Relaxed structures from a DFT study of interstitial H in amorphous In-Zn oxide (In:Zn = 5:1)

They can include metastable forms and reference structures, such as a clean host or a free molecule. Learned potentials proposed many of the starting structures, and made any amorphous part.

A periodic cell (HIn60O102Zn12, charge +1), relaxed in r2SCAN:
175
Lattice="13.2983 0 0 0 13.2983 0 0 0 13.2983" pbc="T T T"
O 5.931 11.225 0.055
Zn 6.286 13.153 0.239
In 12.532 5.354 0.297
In 0.766 11.719 0.342
In 6.836 5.435 0.449
O 11.066 6.918 0.375
In 7.934 10.452 0.399
O 0.781 0.629 0.545
In 4.302 7.529 0.476
O 0.496 3.706 0.55
O 8.588 8.39 0.575
O 3.253 2.702 0.792
In 10.957 9.035 0.761
O 2.968 12.191 0.803
In 10.102 13.058 0.896
O 0.65 6.804 0.955
O 13.016 9.871 0.954
O 2.969 8.967 1.095
O 10.065 10.938 1.196
O 3.38 5.561 1.424
Zn 10.107 3.925 1.617
O 11.567 1.2 1.676
O 5.998 7.129 1.693
O 6.081 0.955 1.827
In 5.083 2.716 1.901
O 8.751 5.593 1.869
In 1.879 3.789 2.113
O 6.102 4.507 2.248
O 11.68 4.898 2.338
O 8.947 2.697 2.521
Zn 10.553 6.502 2.488
In 7.871 7.901 2.532
O 0.854 11.821 2.527
O 7.646 10.073 2.61
In 0.136 0.548 2.655
In 1.317 7.227 2.802
O 10.22 8.43 2.848
Zn 2.867 11.909 2.771
O 9.259 13.03 2.84
Zn 4.794 5.942 2.865
Zn 13.092 10.258 2.955
In 7.542 1.05 3.245
O 0.895 2.344 3.283
In 9.6 10.809 3.277
O 3.636 3.18 3.428
In 7.818 4.425 3.433
In 10.509 1.468 3.552
O 1.117 5.245 3.586
O 3.117 7.393 3.775
O 0.083 8.533 3.756
O 4.217 10.968 3.831
O 3.033 0.119 3.932
O 12.008 0.063 4.052
O 11.504 10.502 4.178
O 6.555 2.739 4.319
In 12.425 4.661 4.343
O 7.663 6.669 4.257
In 6.528 10.647 4.4
O 6.659 12.804 4.445
O 11.051 6.281 4.629
O 5.794 8.744 4.611
O 11.399 2.922 4.738
In 3.757 9.14 4.72
In 2.291 1.847 4.772
O 4.795 5.545 4.797
In 11.537 8.373 4.809
O 8.848 1.397 4.964
In 2.643 5.561 5.031
O 8.584 10.939 5.144
In 4.641 12.85 5.127
In 4.799 3.449 5.221
O 8.652 4.356 5.283
Zn 6.084 7.013 5.399
In 11.979 12.048 5.591
In 9.175 6.255 5.751
In 8.398 12.952 5.935
O 4.244 1.444 5.98
O 2.688 3.673 5.965
O 9.787 8.278 6.067
O 0.774 1.341 6.158
In 7.706 2.77 6.234
O 13.176 4.667 6.344
O 5.466 11.419 6.447
O 10.625 0.164 6.547
In 11.005 2.223 6.585
O 2.044 6.653 6.582
O 0.392 11.49 6.596
O 3.314 9.27 6.71
O 12.471 8.154 6.802
Zn 9.203 10.054 6.856
O 5.821 3.649 7.122
O 11.063 10.82 7.168
O 7.062 0.965 7.291
In 1.045 3.16 7.306
O 5.668 7.112 7.296
O 9.333 2.957 7.504
In 0.157 6.409 7.498
O 8.582 11.851 7.709
In 1.132 13.196 7.651
In 3.434 7.464 7.843
In 5.053 1.694 7.881
O 8.907 6.195 7.896
In 12.865 9.95 7.856
In 4.084 10.703 8.047
In 10.43 7.664 8.061
O 12.241 2.571 8.248
In 6.688 12.208 8.333
In 10.526 12.47 8.428
O 2.067 1.694 8.517
In 5.835 5.297 8.496
Zn 6.891 8.385 8.489
O 8.726 9.054 8.547
O 4.785 12.999 8.55
H 12.376 1.639 8.59
O 2.443 11.889 8.608
O 11.831 6.131 8.891
O 12.614 13.258 8.86
O 6.022 10.2 8.96
O 1.356 7.18 9.088
O 0.877 4.206 9.213
O 3.975 5.928 9.315
In 8.87 2.603 9.421
O 3.693 8.881 9.44
O 11.466 8.961 9.364
O 9.951 0.842 9.678
O 7.175 4.062 9.698
O 0.548 10.33 9.652
O 6.649 6.919 9.829
O 4.907 2.182 9.894
In 12.125 4.158 9.898
In 8.515 5.767 10.015
O 10.065 4.124 10.297
In 1.664 2.393 10.402
In 1.815 8.787 10.354
In 9.583 9.616 10.441
O 10.333 11.682 10.401
In 1.754 5.675 10.519
O 6.86 12.669 10.454
In 4.619 0.16 10.583
In 1.841 11.848 10.588
In 11.958 0.241 10.806
O 9.718 7.276 10.822
In 11.845 7.312 10.81
In 4.751 7.365 10.762
O 12.917 2.214 11.115
Zn 12.434 10.282 11.144
In 6.07 10.603 11.075
O 4.081 11.493 11.099
O 2.445 0.554 11.23
In 8.81 13.147 11.237
In 6.246 2.742 11.346
O 2.606 3.976 11.382
O 12.904 5.529 11.433
O 8.22 2.092 11.456
O 0.103 8.438 11.538
O 7.982 10.143 11.614
O 2.664 7.24 11.745
O 13.226 12.066 11.701
O 10.969 9.394 12.021
Zn 9.416 3.6 12.126
O 5.028 8.929 12.178
O 1.927 10.351 12.222
O 8.31 5.286 12.278
O 10.775 0.632 12.441
O 5.026 0.93 12.487
O 5.141 6.097 12.467
Zn 9.304 6.941 12.767
In 3.798 4.484 12.926
O 5.762 3.61 13.125
In 3.906 10.566 13.111
O 10.976 3.699 13.202
O 8.236 12.702 13.23
In 2.934 0.834 13.273
In 12.485 2.139 13.262
In 1.179 8.52 13.277

A periodic cell (HIn60O102Zn12, charge +1), relaxed in HSE06:
175
Lattice="13.2983 0 0 0 13.2983 0 0 0 13.2983" pbc="T T T"
O 5.935 11.201 0.056
Zn 6.286 13.137 0.24
In 12.538 5.361 0.31
In 0.779 11.714 0.338
In 6.827 5.419 0.433
O 11.076 6.926 0.392
In 7.936 10.439 0.387
O 0.778 0.614 0.542
In 4.33 7.53 0.471
O 0.482 3.708 0.58
O 8.589 8.388 0.583
O 3.251 2.687 0.779
In 10.96 9.041 0.757
O 2.968 12.179 0.804
O 13.024 9.872 0.941
In 10.091 13.048 0.893
O 0.663 6.812 0.96
O 2.997 8.958 1.052
O 10.057 10.933 1.203
O 3.391 5.529 1.415
Zn 10.126 3.937 1.639
O 11.565 1.182 1.673
O 6.008 7.093 1.68
O 6.119 0.972 1.819
In 5.079 2.695 1.87
O 8.76 5.585 1.885
In 1.888 3.763 2.121
O 6.137 4.458 2.215
O 11.694 4.918 2.361
O 8.971 2.698 2.548
Zn 10.554 6.515 2.489
In 7.876 7.893 2.522
O 0.848 11.821 2.52
In 0.124 0.532 2.646
O 7.643 10.059 2.604
Zn 4.806 5.863 2.828
In 1.27 7.205 2.826
O 10.224 8.443 2.847
Zn 2.871 11.92 2.782
O 9.259 13.033 2.83
Zn 13.073 10.261 2.948
In 7.548 1.054 3.253
O 0.941 2.292 3.265
In 9.587 10.804 3.275
O 3.662 3.154 3.412
In 7.831 4.412 3.429
In 10.513 1.458 3.557
O 1.117 5.223 3.596
O 0.039 8.526 3.739
O 3.045 7.421 3.81
O 4.22 10.958 3.838
O 3.038 0.096 3.985
O 12.016 0.076 4.065
O 11.486 10.517 4.185
O 6.565 2.743 4.33
O 7.675 6.695 4.253
In 12.408 4.672 4.369
In 6.512 10.647 4.365
O 6.646 12.797 4.435
O 5.776 8.761 4.619
O 11.398 2.921 4.747
O 11.049 6.292 4.652
In 3.748 9.145 4.725
In 2.298 1.833 4.783
O 4.778 5.535 4.761
In 11.526 8.385 4.815
O 8.847 1.379 4.962
In 2.64 5.568 5.033
O 8.561 10.944 5.131
In 4.798 3.441 5.215
In 4.649 12.855 5.154
O 8.612 4.386 5.294
Zn 6.069 7.016 5.372
In 11.964 12.056 5.597
In 9.172 6.271 5.749
O 2.684 3.67 5.94
In 8.368 12.947 5.928
O 4.26 1.453 5.996
O 9.8 8.285 6.079
O 0.798 1.355 6.177
In 7.707 2.77 6.223
O 13.195 4.691 6.35
O 5.442 11.438 6.471
O 10.621 0.165 6.55
In 10.994 2.212 6.584
O 2.074 6.623 6.613
O 0.363 11.518 6.618
O 3.327 9.264 6.714
O 12.489 8.182 6.803
Zn 9.202 10.069 6.856
O 5.823 3.655 7.116
O 11.055 10.84 7.182
O 7.06 0.962 7.263
In 1.051 3.172 7.308
O 5.677 7.102 7.28
O 9.323 2.938 7.495
In 0.167 6.439 7.49
O 8.562 11.868 7.698
In 1.108 13.212 7.674
In 3.46 7.463 7.842
In 5.098 1.693 7.879
O 8.94 6.21 7.893
In 12.851 9.974 7.863
In 4.069 10.704 8.046
In 10.434 7.685 8.062
O 12.217 2.589 8.243
In 6.677 12.198 8.344
In 10.504 12.488 8.429
O 2.006 1.704 8.546
In 5.845 5.306 8.479
Zn 6.891 8.396 8.501
H 12.357 1.671 8.598
O 8.731 9.064 8.557
O 2.446 11.91 8.61
O 4.801 13.021 8.574
O 11.845 6.157 8.882
O 12.587 13.267 8.872
O 6.003 10.206 8.967
O 1.349 7.158 9.099
O 0.859 4.197 9.228
O 4.004 5.933 9.301
In 8.905 2.624 9.42
O 3.681 8.869 9.435
O 11.464 8.967 9.368
O 0.568 10.313 9.643
O 9.937 0.849 9.681
O 7.2 4.088 9.678
O 6.649 6.919 9.823
O 4.956 2.176 9.891
In 12.122 4.195 9.873
In 8.519 5.792 10.003
O 10.078 4.144 10.288
In 1.811 8.765 10.343
In 1.633 2.389 10.424
In 9.587 9.631 10.446
O 10.295 11.691 10.387
In 1.725 5.669 10.531
O 6.874 12.652 10.457
In 4.631 0.169 10.597
In 1.858 11.838 10.588
In 11.963 0.231 10.819
O 9.736 7.267 10.825
In 11.852 7.321 10.796
In 4.742 7.354 10.757
O 12.911 2.192 11.145
In 6.074 10.602 11.077
O 4.092 11.499 11.103
O 2.446 0.551 11.229
Zn 12.462 10.268 11.157
In 8.812 13.159 11.233
In 6.28 2.794 11.304
O 8.228 2.119 11.437
O 2.585 3.978 11.384
O 12.885 5.535 11.437
O 0.109 8.431 11.544
O 7.969 10.099 11.615
O 2.652 7.228 11.722
O 13.24 12.058 11.694
O 10.97 9.402 12.022
Zn 9.435 3.627 12.12
O 5.023 8.92 12.158
O 1.929 10.353 12.218
O 8.305 5.295 12.284
O 10.768 0.601 12.439
O 5.001 0.896 12.507
O 5.125 6.093 12.466
Zn 9.317 6.946 12.769
In 3.788 4.474 12.915
O 5.745 3.611 13.08
In 3.909 10.563 13.097
O 10.981 3.695 13.221
O 8.242 12.685 13.214
In 2.93 0.816 13.266
In 12.487 2.14 13.276
In 1.194 8.517 13.275

A periodic cell (In60O102Zn12), relaxed in r2SCAN:
174
Lattice="13.2983 0 0 0 13.2983 0 0 0 13.2983" pbc="T T T"
O 5.917 11.222 0.055
Zn 6.285 13.148 0.222
In 12.516 5.336 0.278
In 0.738 11.722 0.326
O 11.049 6.897 0.387
In 7.918 10.438 0.395
In 6.828 5.427 0.462
In 4.276 7.513 0.475
O 0.772 0.627 0.556
O 0.479 3.691 0.554
O 8.582 8.373 0.579
O 3.255 2.685 0.811
In 10.938 9.022 0.757
O 2.953 12.186 0.802
O 0.625 6.796 0.945
In 10.107 13.059 0.886
O 12.99 9.869 0.95
O 2.946 8.958 1.096
O 10.044 10.929 1.187
O 3.364 5.558 1.417
Zn 10.099 3.892 1.624
O 11.541 1.217 1.692
O 5.975 7.126 1.701
O 6.074 0.947 1.811
In 5.071 2.703 1.948
O 8.725 5.572 1.875
In 1.861 3.764 2.115
O 6.063 4.513 2.259
O 11.662 4.871 2.341
O 8.933 2.69 2.545
Zn 10.539 6.479 2.483
In 7.857 7.886 2.531
O 0.829 11.812 2.517
O 7.626 10.057 2.606
In 0.114 0.542 2.656
In 1.316 7.202 2.789
O 10.208 8.411 2.844
Zn 2.838 11.895 2.77
O 9.256 13.018 2.83
Zn 4.747 5.955 2.888
Zn 13.078 10.243 2.948
In 7.53 1.018 3.231
O 0.868 2.335 3.302
In 9.581 10.806 3.266
O 3.602 3.17 3.445
In 7.785 4.407 3.437
In 10.498 1.471 3.605
O 1.103 5.225 3.557
O 0.072 8.511 3.739
O 3.111 7.368 3.763
O 4.172 10.942 3.838
O 3.016 0.118 3.916
O 11.985 0.04 4.041
O 11.487 10.486 4.16
O 6.511 2.712 4.299
In 12.401 4.629 4.345
O 7.646 6.664 4.257
In 6.501 10.622 4.402
O 6.631 12.771 4.416
O 11.027 6.261 4.625
O 5.763 8.724 4.617
In 3.722 9.111 4.735
In 2.26 1.827 4.801
O 11.364 2.911 4.825
O 4.746 5.531 4.82
In 11.525 8.36 4.798
O 8.798 1.36 4.946
In 2.564 5.507 5.067
O 8.561 10.918 5.133
In 4.62 12.83 5.115
In 4.772 3.438 5.236
O 8.566 4.353 5.307
Zn 6.058 6.986 5.393
In 11.959 12.028 5.583
In 9.16 6.236 5.752
In 8.38 12.926 5.933
O 4.219 1.417 5.974
O 2.672 3.634 6.004
O 9.772 8.262 6.049
O 0.719 1.314 6.153
In 7.685 2.725 6.233
O 0.023 4.762 6.25
O 5.455 11.413 6.442
O 2.073 6.744 6.544
O 10.61 0.137 6.55
O 0.392 11.47 6.55
In 11.093 2.177 6.721
O 3.325 9.278 6.73
O 12.465 8.179 6.794
Zn 9.18 10.031 6.843
O 5.802 3.617 7.131
O 11.04 10.783 7.135
O 7.01 0.92 7.266
In 0.951 3.136 7.334
O 5.679 7.094 7.298
O 9.306 2.875 7.495
In 0.195 6.457 7.478
O 8.563 11.827 7.699
In 1.064 13.189 7.663
In 5.002 1.669 7.88
O 8.939 6.179 7.894
In 3.457 7.464 7.857
In 12.86 9.987 7.864
In 10.448 7.674 8.037
In 4.071 10.718 8.059
O 12.299 2.733 8.24
In 6.679 12.205 8.338
In 10.516 12.415 8.431
O 2.065 1.66 8.503
In 5.837 5.274 8.497
Zn 6.88 8.378 8.482
O 8.716 9.028 8.534
O 2.412 11.884 8.6
O 4.765 12.97 8.561
O 11.859 6.162 8.857
O 12.627 12.894 8.9
O 6.018 10.195 8.956
O 1.389 7.173 9.089
O 0.959 4.223 9.226
O 3.993 5.919 9.322
In 8.903 2.602 9.428
O 11.456 8.974 9.365
O 3.714 8.869 9.46
O 10.008 0.837 9.675
O 7.175 4.054 9.7
O 0.563 10.278 9.661
In 12.133 4.155 9.793
O 6.658 6.912 9.828
O 4.902 2.163 9.894
In 8.519 5.763 10.004
O 10.064 4.145 10.293
In 1.68 2.404 10.376
In 1.833 8.771 10.372
In 9.55 9.584 10.445
O 10.194 11.635 10.38
In 1.755 5.667 10.545
O 6.855 12.659 10.459
In 4.596 0.144 10.589
In 1.785 11.85 10.571
In 11.992 0.341 10.713
O 9.722 7.267 10.823
In 11.85 7.301 10.784
In 4.765 7.35 10.771
O 12.956 2.215 11.132
Zn 12.42 10.282 11.133
In 6.052 10.593 11.071
O 4.066 11.474 11.095
O 2.434 0.546 11.229
In 8.826 13.132 11.223
In 6.252 2.728 11.339
O 8.232 2.081 11.441
O 2.622 3.962 11.405
O 12.884 5.507 11.409
O 0.1 8.416 11.539
O 7.933 10.056 11.628
O 13.193 12.075 11.692
O 2.671 7.226 11.761
O 10.961 9.391 12.02
Zn 9.418 3.618 12.115
O 5.009 8.917 12.193
O 1.905 10.35 12.225
O 8.297 5.284 12.279
O 10.821 0.603 12.422
O 5.016 0.922 12.482
O 5.146 6.083 12.474
Zn 9.297 6.931 12.762
In 3.816 4.459 12.942
O 5.779 3.59 13.13
In 3.886 10.56 13.109
O 10.963 3.683 13.207
O 8.238 12.697 13.219
In 2.923 0.828 13.271
In 12.472 2.117 13.256
In 1.151 8.525 13.287

A periodic cell (HIn60O102Zn12, charge -1), relaxed in r2SCAN:
175
Lattice="13.2983 0 0 0 13.2983 0 0 0 13.2983" pbc="T T T"
In 2.827 0.736 0.103
In 12.507 5.358 0.231
In 7.583 10.302 0.212
In 6.867 5.337 0.416
In 0.623 11.638 0.405
Zn 6.243 13.021 0.42
O 0.518 3.733 0.519
O 8.642 8.458 0.458
O 0.724 0.629 0.643
In 4.15 7.381 0.552
O 5.715 11.163 0.569
In 10.856 9.087 0.663
O 2.726 12.036 0.831
O 3.259 2.629 0.865
O 0.609 6.764 0.904
O 12.984 9.751 0.884
In 10.19 12.976 0.964
O 2.761 8.794 1.169
O 3.426 5.435 1.39
O 10.636 11.024 1.544
O 6.442 1.232 1.572
O 5.985 7.072 1.649
O 11.501 1.409 1.737
Zn 10.562 3.362 1.748
O 8.659 5.729 1.87
In 5.066 2.622 2.009
In 1.886 3.889 2.076
O 6.139 4.416 2.179
O 11.68 4.878 2.31
In 7.926 7.807 2.443
O 7.68 9.988 2.442
O 0.574 11.833 2.548
In 0.094 0.658 2.737
O 9.061 2.725 2.734
Zn 10.477 6.338 2.654
In 1.279 7.373 2.714
O 10.259 8.266 2.703
Zn 4.865 5.85 2.839
Zn 2.54 11.806 2.804
O 9.246 13.052 2.831
Zn 12.749 10.273 2.868
In 7.556 1.066 3.235
O 0.78 2.537 3.326
In 9.509 10.864 3.293
O 3.628 3.246 3.438
In 7.853 4.412 3.436
O 1.098 5.347 3.52
O 2.81 0.263 3.594
O 3.047 7.387 3.747
O 0.011 8.596 3.73
O 3.908 10.889 3.793
In 10.411 1.351 3.861
O 6.287 12.801 3.945
In 6.318 10.609 4.008
O 11.98 0.035 4.095
O 6.538 2.727 4.276
In 12.503 4.598 4.342
O 7.703 6.676 4.265
O 11.355 10.453 4.28
O 5.659 8.707 4.433
In 2.297 1.964 4.71
O 11.058 6.212 4.666
O 4.793 5.571 4.762
In 11.53 8.359 4.847
In 3.639 9.068 4.777
O 11.345 2.942 4.867
In 2.595 5.631 5.006
O 8.302 10.882 4.984
In 4.301 12.806 4.952
O 8.643 1.078 5.111
In 4.829 3.491 5.252
Zn 6.085 7.048 5.31
O 8.455 4.339 5.401
In 11.877 12.01 5.66
O 4.217 1.479 5.812
In 9.178 6.205 5.791
In 7.463 12.749 5.853
O 2.72 3.776 5.952
O 9.748 8.258 6.013
O 5.7 11.474 6.013
O 0.814 1.47 6.142
In 7.681 2.624 6.327
O 0.07 4.868 6.286
O 2.166 6.892 6.51
O 3.097 12.288 6.62
Zn 9.043 10.087 6.682
O 0.268 11.599 6.743
O 10.999 0.222 6.815
In 11.238 2.231 6.789
O 3.607 9.254 6.817
O 12.45 8.326 6.875
O 10.881 10.763 7.121
O 5.776 3.561 7.156
O 5.767 7.048 7.246
O 6.773 0.927 7.339
In 1.1 3.252 7.303
In 0.277 6.645 7.444
In 1.453 13.213 7.395
O 9.372 2.797 7.522
O 8.394 11.916 7.472
In 4.409 10.995 7.596
In 4.725 1.552 7.896
O 9.066 6.23 7.909
In 3.576 7.46 7.911
In 10.492 7.836 8.025
In 12.755 10.226 8.111
O 2.5 1.783 8.349
O 12.457 2.755 8.302
Zn 6.925 8.299 8.35
In 5.899 5.198 8.444
O 8.684 9.067 8.443
In 10.234 12.393 8.41
O 6.119 10.296 8.738
O 4.869 12.797 8.767
O 11.966 6.288 8.859
In 7.023 12.35 8.934
O 1.56 7.194 9.084
O 1.1 4.184 9.224
O 1.346 10.418 9.223
H 1.038 13.065 9.213
O 4.049 5.799 9.28
In 9.172 2.652 9.497
O 11.427 9.098 9.461
O 7.324 4.017 9.623
O 11.947 11.833 9.554
In 12.257 4.287 9.704
O 4.023 8.688 9.671
O 10.213 0.839 9.762
O 6.676 6.867 9.793
In 8.573 5.802 9.945
O 4.792 2.165 9.972
O 8.913 11.755 10.052
In 1.893 2.354 10.282
O 10.216 4.294 10.298
In 1.96 8.811 10.367
In 9.229 9.655 10.44
O 6.875 0.323 10.647
In 1.784 5.646 10.561
In 12.108 0.276 10.687
O 9.668 7.428 10.714
In 5.491 9.995 10.698
In 1.813 11.868 10.663
In 4.651 0.161 10.788
In 4.793 7.069 10.843
In 11.826 7.327 10.832
O 13.132 2.052 11.105
In 6.466 2.609 11.131
Zn 12.157 10.445 11.09
O 4.048 11.447 11.149
O 2.478 0.533 11.275
In 8.882 0.062 11.446
O 2.61 3.933 11.436
O 12.985 5.537 11.354
O 13.292 8.698 11.353
O 8.517 2.271 11.537
O 7.393 9.854 11.475
O 2.583 7.193 11.785
O 13.271 12.04 11.782
O 10.555 9.98 12.057
Zn 9.543 3.825 12.169
O 8.335 5.376 12.222
O 1.978 10.224 12.171
O 10.854 0.421 12.445
O 4.874 8.78 12.362
O 5.122 5.977 12.538
Zn 9.285 7.015 12.653
O 4.825 0.65 12.78
O 5.902 3.486 12.918
In 3.934 4.238 12.9
O 11.224 7.08 13.076
In 1.063 8.458 13.141
In 12.623 2.106 13.203
O 11.1 3.66 13.192
In 3.839 10.485 13.244
O 8.26 12.442 13.295

A periodic cell (HIn60O102Zn12, charge -1), relaxed in HSE06:
175
Lattice="13.2983 0 0 0 13.2983 0 0 0 13.2983" pbc="T T T"
In 2.827 0.72 0.079
In 12.504 5.376 0.236
In 7.56 10.291 0.213
In 6.857 5.32 0.398
In 0.628 11.644 0.413
Zn 6.231 12.999 0.427
O 0.528 3.771 0.532
In 4.161 7.366 0.544
O 8.618 8.463 0.459
O 0.734 0.634 0.634
O 5.699 11.134 0.566
In 10.848 9.088 0.669
O 3.259 2.616 0.839
O 2.718 12.025 0.818
O 0.599 6.789 0.917
O 12.988 9.767 0.881
In 10.16 12.958 0.962
O 2.802 8.797 1.13
O 3.433 5.41 1.377
O 6.419 1.203 1.604
O 5.986 7.034 1.634
O 10.623 11.02 1.554
O 11.513 1.403 1.706
Zn 10.593 3.357 1.753
O 8.651 5.731 1.893
In 5.056 2.605 1.972
In 1.902 3.87 2.084
O 6.173 4.367 2.15
O 11.684 4.892 2.327
In 7.921 7.802 2.438
O 7.672 9.978 2.463
O 0.572 11.853 2.546
In 0.061 0.655 2.717
O 9.076 2.72 2.732
Zn 10.467 6.349 2.66
O 10.245 8.278 2.686
Zn 4.881 5.771 2.802
In 1.211 7.342 2.751
Zn 2.554 11.838 2.803
O 9.242 13.061 2.824
Zn 12.728 10.293 2.864
In 7.55 1.07 3.25
O 0.832 2.48 3.289
In 9.495 10.867 3.297
O 3.655 3.228 3.417
In 7.871 4.4 3.43
O 1.092 5.321 3.533
O 2.873 0.263 3.617
O 13.256 8.597 3.718
O 2.95 7.435 3.794
O 3.902 10.902 3.816
In 10.403 1.357 3.86
In 6.33 10.609 4.042
O 6.306 12.8 3.975
O 11.968 0.053 4.1
O 6.558 2.746 4.297
O 7.7 6.703 4.273
O 11.339 10.477 4.291
In 12.474 4.638 4.375
O 5.632 8.725 4.437
In 2.311 1.951 4.704
O 4.766 5.57 4.725
O 11.048 6.241 4.675
In 3.626 9.093 4.782
O 11.37 2.938 4.862
In 11.52 8.387 4.869
In 2.588 5.645 5.012
O 8.308 10.901 4.995
In 4.321 12.808 4.973
O 8.651 1.087 5.105
In 4.823 3.49 5.244
Zn 6.059 7.054 5.291
O 8.482 4.357 5.384
In 11.878 12.031 5.668
O 4.222 1.488 5.825
In 9.165 6.23 5.79
O 2.708 3.777 5.917
In 7.47 12.77 5.87
O 9.758 8.271 6.03
O 5.716 11.479 6.026
O 0.851 1.478 6.152
In 7.678 2.648 6.309
O 0.079 4.903 6.292
O 2.188 6.866 6.547
O 3.117 12.293 6.64
Zn 9.055 10.11 6.697
O 11.006 0.233 6.826
In 11.213 2.236 6.782
O 3.618 9.257 6.822
O 0.26 11.623 6.751
O 12.46 8.345 6.878
O 5.782 3.594 7.133
O 10.89 10.789 7.132
O 5.777 7.046 7.24
O 6.77 0.96 7.301
In 1.106 3.265 7.297
In 0.289 6.677 7.447
In 1.473 13.218 7.391
O 9.356 2.789 7.521
O 8.399 11.95 7.489
In 4.428 10.994 7.592
In 4.745 1.546 7.893
O 9.085 6.249 7.905
In 3.593 7.466 7.918
In 10.496 7.854 8.032
In 12.752 10.248 8.118
O 12.434 2.816 8.26
O 2.5 1.805 8.361
In 5.903 5.207 8.433
Zn 6.933 8.291 8.361
In 10.245 12.408 8.421
O 8.692 9.075 8.457
O 6.112 10.286 8.754
O 4.904 12.792 8.763
O 11.971 6.325 8.854
In 7.032 12.311 8.956
O 1.557 7.176 9.099
O 1.075 4.174 9.233
H 1.082 13.047 9.205
O 4.073 5.806 9.264
O 1.313 10.397 9.253
In 9.187 2.646 9.49
O 11.437 9.1 9.462
O 7.332 4.033 9.609
In 12.235 4.344 9.647
O 11.947 11.841 9.569
O 4.013 8.675 9.678
O 10.216 0.839 9.767
O 6.678 6.86 9.794
In 8.575 5.805 9.934
O 4.835 2.141 9.953
O 8.927 11.747 10.054
In 1.862 2.34 10.279
O 10.213 4.295 10.276
In 1.951 8.789 10.371
In 9.223 9.655 10.453
O 6.884 0.299 10.642
In 1.748 5.634 10.574
In 12.081 0.247 10.738
O 9.67 7.416 10.713
In 5.48 9.98 10.704
In 1.816 11.852 10.667
In 4.663 0.154 10.781
In 4.783 7.053 10.837
In 11.819 7.341 10.843
O 13.14 1.989 11.136
In 6.481 2.626 11.101
Zn 12.168 10.427 11.095
O 4.055 11.443 11.137
O 2.488 0.523 11.259
O 12.956 5.538 11.346
In 8.863 0.047 11.444
O 2.603 3.921 11.416
O 0 8.675 11.376
O 8.515 2.272 11.51
O 7.385 9.867 11.472
O 2.572 7.17 11.776
O 13.283 12.024 11.795
O 10.562 9.941 12.054
Zn 9.561 3.823 12.152
O 8.339 5.37 12.238
O 1.991 10.207 12.153
O 4.876 8.757 12.344
O 10.79 0.357 12.439
O 5.108 5.963 12.529
Zn 9.28 7.022 12.653
O 4.816 0.62 12.776
O 5.886 3.482 12.879
In 3.922 4.228 12.877
O 11.217 7.081 13.09
In 12.67 2.141 13.214
O 11.117 3.66 13.192
In 1.077 8.47 13.157
In 3.834 10.464 13.237
O 8.238 12.418 13.295
